Relaxed point defects in Th2YSCuO5 (P4/nmm)

Each is one defect in a periodic cell, named by the atoms that it adds and removes. Nearby atoms may have rearranged, and its site needn't be the most stable one. Unless it was free, the lattice is the bulk crystal's, which may come from another functional.

Cu in place of one Th atom (Cu11O50S10Th19Y10, charge -2, atomic moments summing to 1 μB), loosely relaxed in r2SCAN:
100
Lattice="-3.9208 -7.8416 0 -7.8416 3.9208 0 0 -3.9208 -19.4059" pbc="T T T"
O -4.893 -10.78 -19.394
O -6.856 -8.83 -19.395
O -2.937 -8.819 -19.401
O -8.827 -6.867 -19.401
O -4.902 -6.867 -19.395
O -2.944 -4.909 -19.39
O -8.805 -2.955 -19.339
O -6.856 -1 -19.34
Th -10.777 -6.87 -18.022
Th -6.869 -6.868 -18.031
Th -2.936 -6.862 -18.02
Th -6.862 -2.944 -18.007
Th -2.941 -2.947 -18.025
O -6.867 -8.824 -16.584
O -2.945 -8.823 -16.582
O -8.824 -6.863 -16.581
O -4.906 -6.865 -16.583
O -6.866 -4.909 -16.582
O -2.944 -4.904 -16.576
O -8.827 -2.943 -16.557
O -4.899 -2.944 -16.581
O -0.985 -2.941 -16.583
O -6.866 -0.982 -16.559
Th -4.909 -8.823 -15.19
Th -8.828 -4.902 -15.184
Th -4.909 -4.902 -15.19
Th -0.984 -4.9 -15.183
Th -4.911 -0.981 -15.187
O -6.872 -8.819 -13.776
O -8.832 -6.858 -13.776
O -4.91 -6.86 -13.78
O -10.793 -4.899 -13.775
O -6.872 -4.9 -13.778
O -2.953 -4.9 -13.77
O -8.833 -2.938 -13.768
O -4.91 -2.938 -13.777
O -0.992 -2.936 -13.777
O -6.871 -0.979 -13.766
Y -10.792 -6.863 -12.658
Y -6.869 -6.861 -12.66
Y -2.95 -6.864 -12.656
Y -6.869 -2.944 -12.659
Y -2.949 -2.939 -12.659
S -4.935 -8.794 -11.122
S -8.856 -4.866 -11.115
S -4.952 -4.879 -11.129
S -8.841 -0.941 -11.121
S -4.932 -0.947 -11.121
Cu -8.852 -6.829 -9.698
Cu -4.937 -6.845 -9.71
Cu -10.813 -4.86 -9.688
Cu -6.896 -4.873 -9.691
Cu -2.968 -4.871 -9.744
Cu -8.835 -2.907 -9.703
Cu -4.948 -2.931 -9.719
Cu -1.014 -2.908 -9.698
Cu -6.881 -0.961 -9.7
Cu -2.967 -0.945 -9.706
S -2.973 -6.8 -8.37
S -2.998 -2.914 -8.37
S -6.904 -6.833 -8.338
S -6.884 -2.904 -8.332
S -6.896 1.012 -8.347
Y -8.874 -4.934 -6.681
Y -4.875 -4.936 -6.721
Y -0.91 -1.054 -6.675
Y -4.851 -1.017 -6.744
Y -8.766 -0.935 -6.67
O -10.764 -4.785 -5.712
O -1.082 -2.961 -5.701
O -4.92 -6.864 -5.624
O -6.86 -4.914 -5.635
O -2.936 -4.942 -5.631
O -4.876 -2.972 -5.648
O -8.77 -2.928 -5.621
O -6.789 -0.976 -5.616
O -2.94 -0.982 -5.626
O -4.911 0.939 -5.629
Th -6.866 -6.871 -4.237
Th -10.772 -3.013 -4.231
Th -2.865 -2.959 -4.228
Th -6.84 -2.946 -4.238
Cu -6.136 0.267 -4.236
O -4.949 -6.853 -2.822
O -2.95 -4.961 -2.818
O -6.867 -4.908 -2.816
O -4.888 -2.959 -2.807
O -8.755 -2.922 -2.826
O -6.824 -0.957 -2.849
O -2.964 -0.952 -2.822
O -4.933 0.98 -2.845
O -10.784 -4.726 -2.659
O -8.984 0.974 -2.67
Th -8.861 -4.904 -1.457
Th -0.96 -1.013 -1.453
Th -8.806 -0.95 -1.466
Th -4.896 -4.914 -1.436
Th -4.888 -0.984 -1.434
O -6.848 -0.989 -0.006
O -4.896 0.968 -0.003

Th in place of one O atom (Cu10O49S10Th21Y10, charge +2, atomic moments summing to 1.3 μB), loosely relaxed in r2SCAN:
100
Lattice="-3.9208 -7.8416 0 -7.8416 3.9208 0 0 -3.9208 -19.4059" pbc="T T T"
O -8.798 -6.86 -19.393
Th -10.769 -6.858 -18.077
Th -6.83 -6.857 -18.081
Th -2.924 -6.861 -18.09
Th -6.844 -2.96 -18.104
Th -2.894 -2.96 -18.094
O -6.836 -4.898 -16.669
O -8.8 -2.959 -16.653
O -6.832 -8.844 -16.604
O -2.938 -8.815 -16.635
O -4.888 -6.857 -16.634
O -2.893 -4.906 -16.645
O -4.864 -2.963 -16.62
O -0.939 -2.951 -16.649
O -6.828 -1.014 -16.604
O -8.802 -6.884 -16.539
Th -4.867 -1.058 -15.372
Th -4.883 -8.816 -15.272
Th -8.804 -4.874 -15.33
Th -4.859 -4.931 -15.284
Th -0.944 -4.909 -15.294
O -4.763 -6.901 -13.882
O -10.716 -4.963 -13.867
O -6.861 -5.007 -13.93
O -2.886 -5.003 -13.923
O -8.767 -2.966 -13.914
O -1.054 -2.945 -13.925
O -7.028 -8.685 -13.652
O -4.884 -2.912 -13.691
O -6.657 -0.858 -13.618
Y -2.837 -6.907 -12.73
Y -6.999 -3.194 -12.662
Y -11.089 -6.678 -12.583
Y -6.475 -6.674 -12.563
Y -2.803 -3.274 -12.646
Th -4.855 -0.956 -12.032
S -5.013 -8.923 -11.272
S -8.748 -4.937 -11.271
S -4.771 -4.909 -11.306
S -8.832 -1.086 -11.307
Cu -9.506 -6.539 -9.895
Cu -6.492 -8.229 -9.766
Cu -7.166 -1.152 -9.795
Cu -2.558 -4.921 -9.688
Cu -8.983 -3.2 -9.723
Cu -5.121 -3.227 -9.746
Cu -3.48 -8.624 -9.631
Cu -4.817 -6.277 -9.566
Cu -7.187 -5.015 -9.568
Cu -1.291 -2.672 -9.512
S -4.797 -0.829 -9.447
S -2.931 -6.875 -8.321
S -3.043 -3.226 -8.259
S -7.047 -3.022 -8.317
S -7.173 1.148 -8.297
S -6.578 -6.647 -8.153
Y -8.802 -4.859 -6.716
Y -4.868 -4.89 -6.684
Y -4.89 -0.985 -6.698
Y -0.954 -0.953 -6.693
Y -8.842 -0.947 -6.727
O -4.891 0.996 -5.664
O -4.866 -6.847 -5.569
O -10.762 -4.882 -5.604
O -6.857 -4.879 -5.59
O -2.919 -4.904 -5.572
O -8.818 -2.92 -5.612
O -4.896 -2.926 -5.609
O -0.979 -2.921 -5.606
O -6.861 -0.963 -5.648
O -2.929 -0.968 -5.638
Th -6.845 0.989 -4.255
Th -6.847 -6.846 -4.245
Th -10.762 -2.932 -4.219
Th -6.854 -2.926 -4.242
Th -2.924 -2.931 -4.236
O -4.889 -6.856 -2.808
O -10.758 -4.902 -2.812
O -6.846 -4.894 -2.814
O -2.923 -4.888 -2.804
O -8.8 -2.936 -2.802
O -4.888 -2.933 -2.823
O -6.844 -0.968 -2.838
O -2.922 -0.972 -2.835
O -8.803 0.985 -2.826
O -4.882 0.987 -2.837
Th -4.884 -4.896 -1.459
Th -8.804 -0.975 -1.459
Th -4.881 -0.977 -1.472
Th -0.957 -0.98 -1.465
Th -8.798 -4.901 -1.45
O -4.871 -6.864 -0.024
O -6.837 -4.903 -0.007
O -2.921 -4.905 -0.017
O -4.885 -2.935 -0.023
O -6.84 -0.986 -0.041
O -2.917 -0.982 -0.037
O -8.8 0.977 -0.031
O -4.875 0.976 -0.023
O -6.839 2.941 -0.01

Th in place of one O atom (Cu10O49S10Th21Y10, charge +4, atomic moments summing to 1.3 μB), loosely relaxed in r2SCAN:
100
Lattice="-3.9208 -7.8416 0 -7.8416 3.9208 0 0 -3.9208 -19.4059" pbc="T T T"
O -8.784 -6.841 -19.403
Th -10.749 -6.839 -18.12
Th -6.818 -6.833 -18.12
Th -2.905 -6.829 -18.134
Th -6.828 -2.934 -18.136
Th -2.885 -2.94 -18.125
O -6.827 -4.864 -16.665
O -8.797 -2.913 -16.652
O -0.91 -2.929 -16.653
O -6.789 -8.82 -16.608
O -2.914 -8.786 -16.649
O -4.869 -6.817 -16.642
O -2.873 -4.881 -16.634
O -4.845 -2.974 -16.615
O -6.826 -1.002 -16.611
O -8.776 -6.85 -16.539
Th -4.847 -1.035 -15.451
Th -8.78 -4.816 -15.385
Th -4.824 -8.788 -15.35
Th -4.873 -4.927 -15.313
Th -0.951 -4.847 -15.337
O -4.715 -6.913 -13.878
O -6.883 -5.159 -13.912
O -10.668 -4.885 -13.852
O -2.885 -4.94 -13.927
O -8.637 -2.927 -13.902
O -1.122 -2.843 -13.909
O -6.301 -0.21 -13.732
O -7.226 -8.573 -13.561
O -5.052 -2.829 -13.592
Y -2.765 -6.818 -12.781
Y -2.853 -3.22 -12.633
Y -6.358 -6.778 -12.526
Y -11.213 -6.491 -12.529
Y -7.026 -3.453 -12.528
Th -5.052 -0.947 -12.005
S -8.699 -5.354 -11.398
S -8.595 -1.129 -11.439
S -4.71 -4.948 -11.304
S -5.198 -8.971 -11.182
Cu -9.128 -3.685 -9.777
Cu -6.672 -8.288 -9.688
Cu -9.493 -6.553 -9.712
Cu -2.247 -5.108 -9.715
Cu -3.568 -8.701 -9.646
Cu -7.164 -5.185 -9.618
Cu -5.088 -3.396 -9.637
Cu -4.877 -6.308 -9.537
Cu -1.305 -2.73 -9.488
Cu -7.4 -0.893 -9.509
S -4.931 -1.024 -9.388
S -7.19 -3.125 -8.534
S -2.95 -6.948 -8.405
S -3.046 -3.419 -8.35
S -7.209 1.1 -8.247
S -6.623 -6.72 -8.1
Y -4.876 -4.885 -6.659
Y -8.788 -4.844 -6.687
Y -8.855 -0.939 -6.682
Y -4.876 -0.948 -6.657
Y -0.959 -0.938 -6.66
O -6.858 -0.957 -5.658
O -4.863 -6.838 -5.573
O -10.761 -4.872 -5.616
O -6.849 -4.862 -5.594
O -2.931 -4.899 -5.569
O -8.813 -2.908 -5.623
O -4.893 -2.912 -5.64
O -0.987 -2.912 -5.603
O -2.923 -0.959 -5.626
O -4.886 1.017 -5.644
Th -6.842 1.005 -4.251
Th -6.84 -6.831 -4.23
Th -10.758 -2.923 -4.213
Th -6.845 -2.909 -4.242
Th -2.926 -2.918 -4.229
O -4.881 -6.84 -2.813
O -10.752 -4.889 -2.82
O -6.835 -4.878 -2.819
O -2.915 -4.875 -2.808
O -8.791 -2.919 -2.813
O -4.883 -2.916 -2.834
O -2.916 -0.955 -2.834
O -6.836 -0.949 -2.846
O -8.798 1.002 -2.83
O -4.875 1.004 -2.836
Th -8.787 -4.881 -1.468
Th -4.872 -4.878 -1.472
Th -8.794 -0.958 -1.476
Th -4.873 -0.958 -1.487
Th -0.948 -0.96 -1.481
O -4.858 -6.844 -0.027
O -6.825 -4.882 -0.012
O -2.907 -4.883 -0.023
O -4.873 -2.914 -0.032
O -6.828 -0.965 -0.045
O -2.905 -0.957 -0.04
O -8.783 0.999 -0.036
O -4.861 0.998 -0.027
O -6.824 2.963 -0.02

Th in place of one O atom (Cu10O49S10Th21Y10, charge +6), loosely relaxed in r2SCAN:
100
Lattice="-3.9208 -7.8416 0 -7.8416 3.9208 0 0 -3.9208 -19.4059" pbc="T T T"
Th -10.789 -6.81 -18.171
Th -6.863 -6.789 -18.176
Th -2.93 -6.786 -18.176
Th -6.876 -2.899 -18.156
Th -2.93 -2.915 -18.153
O -2.937 -8.739 -16.707
O -4.917 -6.755 -16.699
O -6.896 -4.826 -16.657
O -0.961 -2.888 -16.651
O -6.877 -8.76 -16.601
O -8.834 -6.798 -16.565
O -2.946 -4.838 -16.617
O -8.849 -2.837 -16.607
O -6.893 -0.96 -16.64
O -4.908 -2.915 -16.549
Th -4.858 -8.712 -15.495
Th -4.954 -0.936 -15.505
Th -4.963 -4.916 -15.357
Th -8.848 -4.758 -15.4
Th -1.038 -4.765 -15.329
O -6.674 0.046 -13.991
O -4.847 -6.886 -13.923
O -3.048 -4.776 -13.879
O -10.759 -4.746 -13.914
O -1.476 -2.565 -13.861
O -6.968 -5.178 -13.843
O -8.734 -2.876 -13.824
O -7.619 -8.465 -13.292
O -5.401 -2.628 -13.313
Y -2.902 -6.695 -12.802
Y -11.552 -6.191 -12.647
Y -3.213 -2.999 -12.595
Y -6.387 -6.867 -12.469
Y -7.225 -3.597 -12.465
Th -5.653 -0.6 -12.167
S -8.509 -1.054 -11.474
S -8.855 -5.711 -11.369
S -4.639 -5.06 -11.255
S -4.831 -8.577 -10.945
S -4.457 -1.713 -10.157
Cu -10.53 -4.948 -9.811
Cu -8.815 -2.491 -9.714
Cu -8.631 0.297 -9.686
Cu -7.486 -5.075 -9.642
Cu -5.346 -3.776 -9.639
Cu -8.625 -7.267 -9.383
Cu -4.862 -6.664 -9.436
Cu -3.055 -4.908 -9.439
Cu -2.485 -1.058 -9.281
Cu -6.652 -1.185 -9.155
S -2.77 -7 -8.466
S -7.055 -3.251 -8.36
S -6.764 0.947 -8.417
S -6.744 -6.841 -8.207
S -2.472 -3.131 -8.249
Y -8.776 -4.899 -6.655
Y -4.855 -4.916 -6.655
Y -8.776 -0.953 -6.645
Y -4.818 -0.95 -6.646
Y -0.915 -1.008 -6.648
O -4.847 -2.935 -5.686
O -6.793 -0.983 -5.653
O -4.837 -6.871 -5.636
O -10.726 -4.906 -5.638
O -6.806 -4.895 -5.605
O -2.897 -4.908 -5.623
O -8.773 -2.941 -5.625
O -2.875 -0.988 -5.622
O -8.75 0.978 -5.568
O -4.846 0.982 -5.611
Th -6.81 -6.846 -4.231
Th -10.733 -2.932 -4.238
Th -6.818 -2.927 -4.246
Th -2.901 -2.932 -4.235
Th -6.813 0.989 -4.226
O -4.867 -2.911 -2.86
O -4.863 -6.838 -2.843
O -10.745 -4.885 -2.839
O -6.829 -4.879 -2.83
O -2.913 -4.882 -2.846
O -8.782 -2.918 -2.832
O -6.831 -0.959 -2.848
O -2.911 -0.959 -2.842
O -8.791 1.005 -2.821
O -4.858 1.007 -2.821
Th -8.792 -4.871 -1.486
Th -4.879 -4.864 -1.502
Th -8.807 -0.95 -1.506
Th -4.879 -0.946 -1.503
Th -0.951 -0.947 -1.505
O -2.931 -4.852 -0.057
O -4.899 -2.891 -0.061
O -6.855 -0.935 -0.057
O -4.893 -6.819 -0.041
O -6.845 -4.857 -0.015
O -8.816 -2.898 -0.022
O -2.923 -0.926 -0.05
O -8.812 1.023 -0.033
O -4.892 1.017 -0.001
O -6.847 2.985 -0.04

Th in place of one O atom (Cu10O49S10Th21Y10, charge -2, atomic moments summing to 1.3 μB), loosely relaxed in r2SCAN:
100
Lattice="-3.9208 -7.8416 0 -7.8416 3.9208 0 0 -3.9208 -19.4059" pbc="T T T"
O -4.888 -2.919 -19.399
Th -6.845 -6.855 -18.07
Th -2.943 -6.867 -18.061
Th -10.785 -6.848 -18.056
Th -6.865 -2.954 -18.077
Th -2.921 -2.953 -18.068
O -6.873 -8.865 -16.654
O -2.952 -8.836 -16.687
O -6.852 -4.911 -16.678
O -2.915 -4.917 -16.652
O -8.817 -2.985 -16.654
O -8.799 -6.916 -16.617
O -4.915 -6.877 -16.648
O -4.898 -2.964 -16.596
O -0.975 -2.969 -16.622
O -6.861 -1.009 -16.63
Th -8.812 -4.976 -15.306
Th -4.909 -1.044 -15.317
Th -4.977 -8.843 -15.246
Th -4.856 -4.936 -15.241
Th -0.969 -4.946 -15.247
O -10.788 -5.036 -14.024
O -6.787 -5.047 -13.952
O -8.8 -3.086 -13.971
O -4.741 -6.918 -13.943
O -2.909 -5.091 -13.919
O -7.037 -8.44 -13.835
O -1.193 -2.968 -13.831
O -6.82 -1.053 -13.752
O -4.806 -2.912 -13.609
Y -2.854 -7.107 -12.818
Y -11.084 -6.796 -12.704
Y -7.016 -3.203 -12.698
Y -6.284 -6.704 -12.444
Y -2.802 -3.562 -12.39
Th -4.759 -0.92 -12.025
S -8.697 -5.81 -11.742
S -9.352 -1.677 -11.162
S -4.431 -8.487 -11.08
S -4.972 -4.74 -11.008
Cu -7.36 -0.995 -10.633
Cu -5.929 -2.914 -10.008
Cu -2.398 -1.135 -10.024
Cu -0.484 -2.774 -9.877
Cu -5.943 0.745 -9.916
Cu -4.931 -6.731 -9.562
Cu -8.026 -5.384 -9.619
Cu -3.067 -4.914 -9.513
Cu -8.588 -3.072 -9.494
S -4.534 -1.082 -9.471
Cu -10.415 -4.686 -9.303
S -2.326 -3.038 -8.472
S -6.691 -6.535 -8.165
S -3.086 -6.677 -8.061
S -6.938 -2.749 -7.969
S -6.815 1.27 -7.898
Y -4.846 -8.712 -6.762
Y -8.757 -4.763 -6.783
Y -4.937 -4.835 -6.752
Y -8.764 -0.848 -6.771
Y -4.929 -0.809 -6.747
O -2.92 -0.89 -5.654
O -2.928 -4.776 -5.611
O -8.809 -2.81 -5.554
O -4.871 -2.819 -5.648
O -4.897 -6.76 -5.532
O -10.764 -4.767 -5.532
O -6.825 -4.8 -5.513
O -0.963 -2.819 -5.545
O -6.836 -0.848 -5.527
O -4.854 1.099 -5.543
Th -6.841 -6.783 -4.253
Th -10.761 -2.836 -4.267
Th -6.841 -2.844 -4.267
Th -2.93 -2.849 -4.297
Th -6.842 1.095 -4.249
O -4.886 -6.801 -2.778
O -10.763 -4.82 -2.778
O -6.851 -4.83 -2.782
O -2.927 -4.818 -2.816
O -8.798 -2.877 -2.79
O -4.892 -2.876 -2.824
O -6.845 -0.903 -2.789
O -2.929 -0.913 -2.823
O -8.805 1.048 -2.793
O -4.887 1.044 -2.777
Th -4.887 -4.852 -1.469
Th -8.814 -0.931 -1.467
Th -4.888 -0.934 -1.464
Th -0.967 -0.937 -1.461
Th -8.81 -4.852 -1.445
O -4.891 -6.834 -0.002
O -6.846 -4.886 -0.015
O -2.936 -4.886 -0.034
O -8.815 -2.909 -0.001
O -4.896 -2.912 -0.029
O -6.852 -0.967 -0.03
O -2.928 -0.964 -0.031
O -8.816 1.002 -0.014
O -6.858 2.958 -0.003

Th in place of one O atom (Cu10O49S10Th21Y10, charge +3, atomic moments summing to 0.7 μB), loosely relaxed in r2SCAN:
100
Lattice="-3.9208 -7.8416 0 -7.8416 3.9208 0 0 -3.9208 -19.4059" pbc="T T T"
O -6.808 -8.867 -19.391
Th -10.737 -6.902 -18.123
Th -6.804 -6.903 -18.104
Th -2.875 -6.905 -18.121
Th -6.821 -3.005 -18.115
Th -2.879 -2.993 -18.105
O -6.81 -4.982 -16.658
O -2.862 -4.943 -16.657
O -0.903 -2.984 -16.67
O -2.874 -8.859 -16.638
O -8.802 -6.913 -16.606
O -4.827 -6.903 -16.648
O -8.762 -3.026 -16.64
O -4.862 -3.016 -16.61
O -6.849 -1.047 -16.628
O -6.809 -8.875 -16.519
Th -4.774 -8.876 -15.365
Th -4.927 -1.045 -15.414
Th -8.722 -4.957 -15.313
Th -4.828 -4.983 -15.335
Th -0.969 -4.957 -15.315
O -4.839 -6.999 -13.852
O -10.694 -5.124 -13.869
O -2.951 -5.12 -13.912
O -6.726 -4.796 -13.913
O -8.815 -3.026 -13.937
O -1.226 -2.944 -13.945
O -8.095 -7.386 -13.682
O -6.751 -0.879 -13.655
O -4.668 -2.641 -13.594
Y -2.838 -7.058 -12.763
Y -7.06 -3.021 -12.655
Y -7.343 1.044 -12.576
Y -6.432 -6.449 -12.499
Y -2.84 -3.47 -12.529
Th -4.762 -0.89 -11.944
S -5.226 -8.969 -11.391
S -8.715 -5.014 -11.299
S -8.942 -1.252 -11.325
S -4.964 -4.581 -11.163
Cu -9.695 -6.596 -10.039
Cu -7.241 -0.834 -9.855
Cu -3.645 -8.58 -9.765
Cu -9.03 -3.27 -9.771
Cu -6.407 -8.12 -9.707
Cu -4.773 -6.197 -9.623
Cu -2.493 -4.954 -9.583
Cu -7.131 -4.88 -9.583
Cu -1.393 -2.631 -9.571
Cu -5.08 -3.082 -9.399
S -4.672 -0.766 -9.351
S -2.97 -6.945 -8.371
S -7.144 -2.862 -8.369
S -7.278 1.145 -8.384
S -6.541 -6.525 -8.159
S -3.025 -3.263 -8.203
Y -8.745 -4.874 -6.715
Y -4.823 -4.917 -6.652
Y -8.79 -0.976 -6.707
Y -4.856 -1.013 -6.66
Y -0.926 -0.977 -6.681
O -4.857 0.979 -5.667
O -4.835 -6.877 -5.566
O -10.722 -4.911 -5.63
O -6.82 -4.896 -5.582
O -2.874 -4.939 -5.561
O -8.784 -2.95 -5.607
O -4.862 -2.954 -5.59
O -0.941 -2.941 -5.598
O -6.826 -0.982 -5.632
O -2.895 -0.989 -5.63
Th -6.81 0.969 -4.255
Th -6.813 -6.873 -4.241
Th -10.725 -2.966 -4.221
Th -6.82 -2.955 -4.231
Th -2.885 -2.962 -4.228
O -4.856 -6.888 -2.81
O -10.725 -4.933 -2.818
O -6.813 -4.926 -2.804
O -2.889 -4.922 -2.803
O -8.766 -2.971 -2.807
O -4.852 -2.966 -2.815
O -6.808 -0.996 -2.831
O -2.891 -1.003 -2.832
O -8.768 0.954 -2.825
O -4.847 0.954 -2.837
Th -8.769 -4.938 -1.46
Th -4.85 -4.931 -1.468
Th -8.767 -1.014 -1.474
Th -4.848 -1.013 -1.474
Th -0.928 -1.011 -1.478
O -4.851 -6.899 -0.032
O -2.886 -4.943 -0.024
O -8.762 -2.983 -0.014
O -4.851 -2.977 -0.023
O -6.809 -1.03 -0.032
O -2.883 -1.015 -0.033
O -8.763 0.939 -0.035
O -4.846 0.938 -0.02
O -6.808 2.895 -0.023

Th in place of one O atom (Cu10O49S10Th21Y10, charge +1, atomic moments summing to 0.7 μB), loosely relaxed in r2SCAN:
100
Lattice="-3.9208 -7.8416 0 -7.8416 3.9208 0 0 -3.9208 -19.4059" pbc="T T T"
O -8.802 -6.855 -19.398
Th -10.769 -6.857 -18.065
Th -6.835 -6.857 -18.067
Th -2.925 -6.862 -18.077
Th -6.845 -2.959 -18.088
Th -2.899 -2.955 -18.079
O -6.835 -4.903 -16.68
O -2.896 -4.908 -16.659
O -8.797 -2.97 -16.657
O -0.944 -2.954 -16.654
O -6.837 -8.841 -16.615
O -2.938 -8.82 -16.636
O -8.804 -6.885 -16.553
O -4.888 -6.859 -16.641
O -4.867 -2.954 -16.606
O -6.826 -1.011 -16.622
Th -4.896 -8.826 -15.253
Th -8.81 -4.898 -15.304
Th -4.846 -4.928 -15.282
Th -0.936 -4.924 -15.289
Th -4.869 -1.035 -15.328
O -6.838 -4.974 -13.962
O -4.761 -6.899 -13.906
O -10.733 -4.98 -13.861
O -2.88 -5.014 -13.936
O -8.803 -2.981 -13.921
O -1.03 -2.973 -13.929
O -6.965 -8.701 -13.71
O -4.838 -2.902 -13.65
O -6.717 -0.943 -13.693
Y -2.852 -6.921 -12.727
Y -6.975 -3.123 -12.722
Y -11.041 -6.749 -12.606
Y -6.496 -6.668 -12.604
Y -2.765 -3.306 -12.633
Th -4.763 -0.92 -11.999
S -5.023 -8.934 -11.289
S -8.705 -4.964 -11.301
S -4.727 -4.986 -11.341
S -8.85 -1.082 -11.222
Cu -6.946 -1.724 -10.116
Cu -6.499 -8.206 -9.773
Cu -9.51 -6.414 -9.827
Cu -5.063 -3.336 -9.757
Cu -2.631 -4.888 -9.664
Cu -9.032 -3.259 -9.745
Cu -3.538 -8.57 -9.632
Cu -7.18 -5.014 -9.555
Cu -4.833 -6.272 -9.548
Cu -1.311 -2.665 -9.503
S -4.829 -0.68 -9.432
S -2.914 -6.845 -8.294
S -3.103 -3.159 -8.26
S -7.205 1.25 -8.272
S -7.032 -3.066 -8.243
S -6.555 -6.651 -8.116
Y -4.881 -4.868 -6.683
Y -8.819 -4.849 -6.716
Y -4.894 -0.98 -6.704
Y -8.841 -0.933 -6.741
Y -0.957 -0.925 -6.689
O -4.9 1.005 -5.66
O -10.768 -4.861 -5.576
O -6.87 -4.869 -5.569
O -2.92 -4.885 -5.574
O -8.825 -2.902 -5.602
O -4.904 -2.912 -5.59
O -0.986 -2.909 -5.604
O -6.87 -0.95 -5.649
O -2.936 -0.955 -5.624
O -4.869 -6.824 -5.549
Th -6.852 1.001 -4.255
Th -6.854 -6.834 -4.239
Th -10.766 -2.915 -4.213
Th -6.863 -2.916 -4.238
Th -2.928 -2.92 -4.233
O -4.895 -6.847 -2.799
O -10.763 -4.892 -2.803
O -6.853 -4.884 -2.806
O -2.928 -4.876 -2.801
O -8.805 -2.926 -2.797
O -4.894 -2.925 -2.815
O -6.85 -0.958 -2.838
O -2.927 -0.963 -2.829
O -8.806 0.993 -2.824
O -4.889 0.995 -2.833
Th -4.891 -4.889 -1.451
Th -8.807 -0.968 -1.45
Th -4.884 -0.972 -1.464
Th -0.962 -0.973 -1.456
Th -8.804 -4.893 -1.44
O -4.875 -6.858 -0.022
O -6.84 -4.901 -0.01
O -2.925 -4.901 -0.018
O -4.888 -2.932 -0.023
O -6.842 -0.983 -0.047
O -2.921 -0.979 -0.039
O -8.801 0.981 -0.031
O -4.878 0.98 -0.019
O -6.844 2.944 -0.014

Th in place of one O atom (Cu10O49S10Th21Y10, charge +5, atomic moments summing to 0.6 μB), loosely relaxed in r2SCAN:
100
Lattice="-3.9208 -7.8416 0 -7.8416 3.9208 0 0 -3.9208 -19.4059" pbc="T T T"
Th -2.93 -6.828 -18.153
Th -10.776 -6.843 -18.144
Th -6.839 -6.828 -18.144
Th -6.857 -2.938 -18.138
Th -2.917 -2.943 -18.137
O -2.929 -8.79 -16.678
O -4.893 -6.811 -16.658
O -0.941 -2.93 -16.655
O -6.825 -8.809 -16.59
O -8.798 -6.85 -16.562
O -6.858 -4.864 -16.649
O -2.913 -4.882 -16.609
O -4.875 -2.967 -16.571
O -8.83 -2.899 -16.617
O -6.857 -1.002 -16.601
Th -4.89 -1.004 -15.469
Th -4.832 -8.776 -15.407
Th -8.815 -4.82 -15.392
Th -4.93 -4.949 -15.319
Th -1 -4.829 -15.336
O -4.776 -6.903 -13.898
O -6.938 -5.23 -13.866
O -2.942 -4.877 -13.878
O -10.702 -4.801 -13.909
O -1.209 -2.78 -13.889
O -8.69 -2.909 -13.83
O -6.284 -0.008 -13.835
O -7.285 -8.667 -13.372
O -5.229 -2.785 -13.439
Y -2.846 -6.786 -12.78
Y -2.969 -3.114 -12.663
Y -11.292 -6.36 -12.588
Y -6.344 -6.877 -12.464
Y -7.154 -3.591 -12.49
Th -5.283 -0.861 -12.044
S -8.789 -5.752 -11.39
S -8.25 -0.99 -11.367
S -4.664 -4.974 -11.243
S -4.751 -8.633 -11.024
Cu -10.361 -4.778 -9.855
Cu -1.05 -3.261 -9.85
Cu -5.404 -3.511 -9.772
Cu -8.967 -2.546 -9.843
Cu -7.532 -4.877 -9.661
Cu -2.533 -1.096 -9.638
Cu -4.924 -6.704 -9.527
Cu -3.144 -4.833 -9.5
S -4.743 -1.332 -9.499
Cu -8.898 -6.846 -9.246
Cu -7.066 -0.911 -9.239
S -2.862 -6.9 -8.467
S -7.151 -3.1 -8.38
S -6.781 -6.712 -8.281
S -2.611 -3.088 -8.259
S -7.026 1.193 -8.344
Y -8.822 -4.881 -6.676
Y -4.929 -4.911 -6.691
Y -0.962 -0.998 -6.688
Y -8.836 -0.942 -6.678
Y -4.881 -0.949 -6.684
O -4.9 -2.929 -5.685
O -6.851 -0.968 -5.658
O -4.887 -6.858 -5.649
O -10.778 -4.883 -5.624
O -6.858 -4.878 -5.6
O -2.956 -4.896 -5.639
O -8.824 -2.922 -5.623
O -0.966 -2.93 -5.577
O -2.928 -0.976 -5.645
O -4.889 0.998 -5.624
Th -6.856 -2.919 -4.252
Th -2.94 -2.929 -4.251
Th -6.846 -6.849 -4.246
Th -10.778 -2.926 -4.247
Th -6.851 0.99 -4.24
O -4.895 -2.921 -2.855
O -4.893 -6.847 -2.84
O -10.767 -4.891 -2.83
O -6.852 -4.885 -2.825
O -2.936 -4.884 -2.841
O -8.813 -2.926 -2.825
O -6.852 -0.962 -2.843
O -2.932 -0.968 -2.844
O -8.818 0.992 -2.822
O -4.885 0.995 -2.827
Th -8.805 -4.888 -1.481
Th -4.894 -4.88 -1.495
Th -8.819 -0.965 -1.496
Th -4.889 -0.962 -1.497
Th -0.965 -0.97 -1.502
O -4.888 -6.848 -0.037
O -6.846 -4.885 -0.007
O -2.933 -4.886 -0.042
O -8.807 -2.924 -0.008
O -4.893 -2.918 -0.046
O -6.854 -0.966 -0.044
O -2.923 -0.957 -0.037
O -8.808 0.996 -0.025
O -4.887 0.992 -0.007
O -6.851 2.956 -0.02
